Relaxed surfaces of Pd5B (C2/m)

Miller indices refer to the conventional cell with roughly a = 5.0 Å, b = 14.3 Å, c = 5.0 Å, beta = 109.5°. A slab's termination, or an adsorbate's site, needn't be the most stable one. Unless it was free, the lattice is the bulk crystal's, which may come from another functional.

A (001) slab (6 B and 30 Pd atoms), relaxed in r2SCAN:
36
Lattice="4.9249 0 0 -2.4624 7.228 0 0 0 26.0189" pbc="T T F"
Pd 4.104 0 7.154
Pd 1.685 1.453 7.161
Pd -0.847 2.952 7.151
Pd 1.616 4.276 7.151
Pd -0.777 5.775 7.161
B 0.011 1.542 8.317
B 2.473 5.686 8.317
Pd 0.869 0 9.531
Pd 3.289 1.466 9.537
Pd 0.883 2.931 9.537
Pd 3.345 4.297 9.537
Pd 0.827 5.762 9.537
Pd 2.522 0 11.822
Pd 0.108 1.464 11.817
Pd 2.505 2.938 11.816
Pd 0.043 4.29 11.816
Pd 2.57 5.764 11.817
B 3.373 1.538 13.009
B 0.91 5.69 13.009
Pd 4.223 0 14.196
Pd 1.712 1.464 14.202
Pd -0.685 2.938 14.203
Pd 1.777 4.29 14.203
Pd -0.75 5.764 14.202
Pd 0.951 0 16.488
Pd 3.456 1.466 16.482
Pd 0.937 2.931 16.482
Pd 3.4 4.297 16.482
Pd 0.993 5.762 16.482
B 1.81 1.542 17.701
B -0.653 5.686 17.701
Pd 2.641 0 18.865
Pd 0.135 1.453 18.858
Pd 2.667 2.952 18.868
Pd 0.205 4.276 18.868
Pd 2.597 5.775 18.858

A (010) slab (4 B and 20 Pd atoms), relaxed in r2SCAN:
24
Lattice="4.9224 0 0 1.5531 4.6736 0 0 0 27.3783" pbc="T T F"
Pd 4.053 1.205 7.173
Pd 2.422 3.469 7.173
B 0 0 8.508
Pd 1.663 1.2 8.57
Pd 4.813 3.474 8.57
Pd 4.074 1.183 10.066
Pd 2.402 3.49 10.066
Pd 1.661 1.195 11.54
Pd 4.814 3.479 11.54
B 0 0 11.601
Pd 4.062 1.201 13.009
Pd 2.413 3.473 13.009
Pd 1.637 1.136 14.37
Pd 4.839 3.537 14.37
Pd 4.038 1.142 15.838
B 0.777 2.337 15.778
Pd 2.438 3.532 15.838
Pd 1.625 1.153 17.313
Pd 4.85 3.52 17.313
Pd 4.036 1.137 18.808
Pd 2.439 3.536 18.808
B 0.777 2.337 18.871
Pd 1.646 1.132 20.205
Pd 4.83 3.541 20.205

A (110) slab (6 B and 30 Pd atoms), relaxed in r2SCAN:
36
Lattice="4.9224 0 0 0.7766 7.5963 0 0 0 27.2719" pbc="T T F"
Pd 4.758 5.182 7.257
Pd 2.45 6.629 7.694
Pd 4.098 0.375 8.074
Pd 1.673 1.771 8.483
B 0.786 6.124 8.72
Pd 4.069 3.147 8.924
Pd 1.667 4.407 9.392
B 4.953 1.466 9.64
Pd 4.048 5.824 9.906
Pd 1.633 7.227 10.347
Pd 3.28 1.033 10.769
Pd 0.871 2.42 11.233
Pd 3.295 3.725 11.583
Pd 0.892 5.119 12.047
Pd 3.298 6.526 12.512
Pd 0.104 0.323 12.958
B 4.147 4.694 13.154
Pd 2.51 1.724 13.395
Pd 5.006 2.997 13.877
B 3.368 0.027 14.118
Pd 2.488 4.398 14.314
Pd 4.994 5.792 14.76
Pd 2.478 7.199 15.225
Pd 4.22 0.996 15.689
Pd 1.722 2.301 16.039
Pd 4.235 3.688 16.503
Pd 1.736 5.09 16.925
Pd 4.244 6.494 17.366
B 2.563 3.255 17.632
Pd 0.926 0.314 17.88
Pd 3.446 1.574 18.348
B 2.583 6.193 18.552
Pd 0.92 2.95 18.789
Pd 3.418 4.346 19.198
Pd 0.919 5.689 19.578
Pd 3.534 7.135 20.015

A (151) slab (12 B and 60 Pd atoms), relaxed in r2SCAN:
72
Lattice="7.9859 0 0 2.0003 10.2034 0 0 0 24.6135" pbc="T T F"
Pd 6.028 7.092 7.145
B 2.005 9.056 7.148
Pd 8.005 0.971 7.202
Pd 1.971 3.057 7.247
Pd 4.015 5.074 7.247
Pd 1.979 7.046 7.211
Pd 4.018 9.114 7.229
Pd 7.979 9.146 7.236
Pd 3.985 0.982 7.255
B 4.001 3.038 7.256
Pd 6.031 3.033 7.261
Pd 7.986 5.051 7.311
B 5.999 7.056 9.14
Pd 8.001 3.098 9.246
Pd 5.992 5.021 9.243
Pd 2.006 5.075 9.194
Pd 3.953 7.096 9.21
Pd 8.041 7.099 9.229
Pd 5.996 9.175 9.223
Pd 2.051 1.016 9.251
Pd 5.941 1.016 9.251
B 7.988 1.06 9.274
Pd 3.99 3.046 9.321
Pd 2.004 9.138 9.282
Pd 6 3.051 11.229
B 1.996 5.035 11.226
Pd 7.987 1.027 11.329
Pd 3.995 1.078 11.304
Pd 1.991 3 11.286
Pd 4.044 5.085 11.28
Pd 7.937 5.094 11.28
Pd 5.985 7.129 11.288
Pd 2.011 7.155 11.276
Pd 3.954 9.206 11.303
Pd 8.035 9.194 11.3
B 5.996 9.244 11.354
Pd 1.993 1.044 13.285
Pd 5.985 0.992 13.309
B 5.985 3.03 13.259
Pd 3.945 3.08 13.313
Pd 8.026 3.068 13.311
Pd 1.984 5.118 13.337
Pd 5.995 5.145 13.325
Pd 4.044 7.18 13.333
Pd 7.936 7.189 13.333
Pd 2.004 9.274 13.327
B 1.999 7.239 13.387
Pd 5.98 9.223 13.384
B 1.992 1.011 15.339
Pd 1.99 3.135 15.332
Pd 7.99 9.228 15.292
Pd 4.039 1.054 15.363
Pd 7.929 1.055 15.363
Pd 5.985 3.099 15.39
Pd 3.94 5.175 15.384
Pd 8.028 5.178 15.403
Pd 1.989 7.199 15.42
Pd 5.988 7.253 15.371
Pd 3.98 9.176 15.367
B 5.982 5.218 15.473
Pd 3.995 7.223 17.302
Pd 1.975 1.1 17.411
Pd 5.995 1.089 17.358
Pd 4.002 3.128 17.377
Pd 7.963 3.16 17.384
Pd 2.015 5.227 17.402
Pd 7.965 7.2 17.367
Pd 2.023 9.217 17.366
Pd 5.95 9.241 17.353
B 7.979 9.235 17.358
B 1.99 3.218 17.465
Pd 5.953 5.182 17.468
